Relaxed structures from a DFT study of the aqueous cleavage of the Si-H bond of Si(OSiH3)3-H (a cluster model of silicon's native oxide) by acid hydrolysis with H3O⁺; 3 further explicit waters

They can include metastable forms and fragments. Learned potentials proposed many of the starting structures.

The reactants' complex (19 H, 7 O and 4 Si atoms, charge +1, singlet), relaxed in B3LYP-D4 in a continuum of water:
30
pbc="F F F"
Si 0.742 1.65 -1.995
O 1.443 1.315 -0.537
Si 1.304 1.07 1.054
O -0.221 1.428 1.542
Si -1.088 2.581 2.377
O 1.553 -0.523 1.334
Si 1.371 -1.639 2.558
H 2.278 1.885 1.788
O -1.626 -0.834 -3.63
O -0.904 -1.937 -1.406
O -1.939 -0.662 0.561
O 1.646 -2.002 -1.119
H -0.73 1.54 -1.876
H 1.116 3.026 -2.395
H 1.25 0.678 -2.987
H -1.753 3.474 1.402
H -0.161 3.354 3.234
H -2.093 1.871 3.196
H 2.049 -1.141 3.777
H 1.993 -2.894 2.088
H -0.071 -1.841 2.826
H -2.048 0.029 -3.492
H -1.292 -1.41 -0.615
H -2.292 -1.368 -4.093
H -1.187 -1.486 -2.276
H 0.119 -1.94 -1.335
H -2.041 -1.26 1.319
H -1.373 0.066 0.89
H 2.144 -1.598 -1.848
H 1.811 -1.431 -0.342

The products' complex (19 H, 7 O and 4 Si atoms, charge +1, singlet), relaxed in B3LYP-D4 in a continuum of water:
30
pbc="F F F"
Si 1.214 -1.989 0.814
O 0.242 -0.664 0.966
Si -0.778 0.428 0.374
O -0.64 0.493 -1.256
Si -1.65 0.371 -2.582
O -2.315 0.109 0.73
Si -3.518 -0.755 1.46
H -1.769 -3.143 -0.113
O 3.588 1.075 0.007
O 2.286 2.205 1.812
O -0.305 1.848 1.037
O 2.104 0.653 -1.991
H 1.294 -2.391 -0.608
H 2.561 -1.63 1.314
H 0.647 -3.088 1.627
H -0.788 0.512 -3.774
H -2.656 1.455 -2.532
H -2.319 -0.948 -2.572
H -2.927 -1.843 2.272
H -4.289 0.165 2.327
H -4.397 -1.319 0.412
H -1.777 -2.729 -0.752
H 3.917 0.215 0.324
H 2.958 0.9 -0.807
H 3.036 1.529 0.793
H 2.407 1.773 2.673
H 1.326 2.11 1.596
H -0.808 2.659 0.866
H 2.207 1.362 -2.647
H 1.148 0.636 -1.771

An intermediate (19 H, 7 O and 4 Si atoms, charge +1, singlet), relaxed in B3LYP-D4 in a continuum of water:
30
pbc="F F F"
Si -1.161 -2.763 1.599
O -0.069 -1.8 0.822
Si 0.208 -0.17 0.815
O -0.535 0.65 -0.47
Si -2.132 1.182 -0.467
O -1.022 0.237 1.937
Si -1.268 0.886 3.415
H 1.317 0.474 1.536
O 3.152 1.424 -1.633
O 0.893 -1.906 -2.65
O 1.681 -0.647 -0.449
O 0.78 1.5 -2.522
H -0.861 -4.157 1.194
H -2.55 -2.431 1.204
H -1.025 -2.645 3.071
H -3.057 0.071 -0.162
H -2.328 2.316 0.459
H -2.354 1.646 -1.857
H -2.062 -0.052 4.248
H 0.027 1.154 4.095
H -2.017 2.163 3.296
H 1.772 1.559 -2.238
H 3.467 2.211 -1.157
H 3.859 1.184 -2.255
H 0.904 -2.872 -2.556
H -0.037 -1.688 -2.826
H 2.297 0.066 -0.725
H 1.408 -1.138 -1.279
H 0.253 1.15 -1.711
H 0.462 2.397 -2.737
